Relaxed crystal structures

AlWReO8 (P3m1), relaxed in r2SCAN+rVV10:
{"group": "P3m1", "cell": {"a": 5.525, "c": 5.925}, "sites": [["Al", "1a", 0, 0, 0], ["W", "1b", "1/3", "2/3", 0.2672], ["Re", "1c", "2/3", "1/3", 0.7037], ["O", "1b", "1/3", "2/3", 0.5611], ["O", "1c", "2/3", "1/3", 0.4166], ["O", "3d", 0.1589, 0.8411, 0.1646], ["O", "3d", 0.8381, 0.1619, 0.7988]]}

Ba2MnWO6 (Fm-3m), relaxed in r2SCAN+rVV10:
{"group": "Fm-3m", "cell": {"a": 8.174}, "sites": [["Ba", "8c", 0.25, 0.25, 0.25], ["Mn", "4a", 0, 0, 0], ["W", "4b", 0.5, 0.5, 0.5], ["O", "24e", 0.2644, 0, 0]]}

Ba2VWO6 (Fm-3m), relaxed in r2SCAN+rVV10:
{"group": "Fm-3m", "cell": {"a": 8.046}, "sites": [["Ba", "8c", 0.25, 0.25, 0.25], ["V", "4a", 0, 0, 0], ["W", "4b", 0.5, 0.5, 0.5], ["O", "24e", 0.2582, 0, 0]]}

Sr2VWO6 (I4/m), relaxed in r2SCAN+rVV10:
{"group": "I4/m", "cell": {"a": 5.554, "c": 7.883}, "sites": [["Sr", "4d", 0, 0.5, 0.25], ["V", "2a", 0, 0, 0], ["W", "2b", 0, 0, 0.5], ["O", "4e", 0, 0, 0.2542], ["O", "8h", 0.2321, 0.2784, 0]]}

Ca2MnWO6 (P21/c), relaxed in r2SCAN+rVV10:
{"group": "P2_1/n", "cell": {"a": 5.412, "b": 5.633, "c": 7.74, "beta": 90.31}, "sites": [["Ca", "4e", 0.5145, 0.9427, 0.2474], ["W", "2a", 0, 0, 0], ["Mn", "2d", 0, 0, 0.5], ["O", "4e", 0.0999, 0.0357, 0.2374], ["O", "4e", 0.7117, 0.1878, 0.0477], ["O", "4e", 0.1823, 0.2839, 0.9439]]}

Ca2VWO6 (P21/c), relaxed in r2SCAN+rVV10:
{"group": "P2_1/n", "cell": {"a": 5.381, "b": 5.522, "c": 7.689, "beta": 90.13}, "sites": [["Ca", "4e", 0.5093, 0.9507, 0.2487], ["W", "2a", 0, 0, 0], ["V", "2d", 0, 0, 0.5], ["O", "4e", 0.081, 0.0227, 0.2447], ["O", "4e", 0.7086, 0.1974, 0.0405], ["O", "4e", 0.1949, 0.288, 0.9564]]}

Na2WReO6 (P21/c), relaxed in r2SCAN+rVV10:
{"group": "P2_1/n", "cell": {"a": 5.393, "b": 5.416, "c": 7.672, "beta": 90.01}, "sites": [["Na", "4e", 0.5011, 0.9814, 0.25], ["W", "2a", 0, 0, 0], ["Re", "2d", 0, 0, 0.5], ["O", "4e", 0.0491, 0.0077, 0.2477], ["O", "4e", 0.7173, 0.213, 0.0247], ["O", "4e", 0.2124, 0.2825, 0.9751]]}

NaRuWO6 (R3), relaxed in r2SCAN+rVV10:
{"group": "R3", "cell": {"a": 5.306, "c": 13.096}, "sites": [["Na", "3a", 0, 0, 0.255], ["Ru", "3a", 0, 0, 0.0047], ["W", "3a", 0, 0, 0.5045], ["O", "9b", 0.5601, -0.0014, 0.2544], ["O", "9b", 0.4433, 0.0012, 0.755]]}
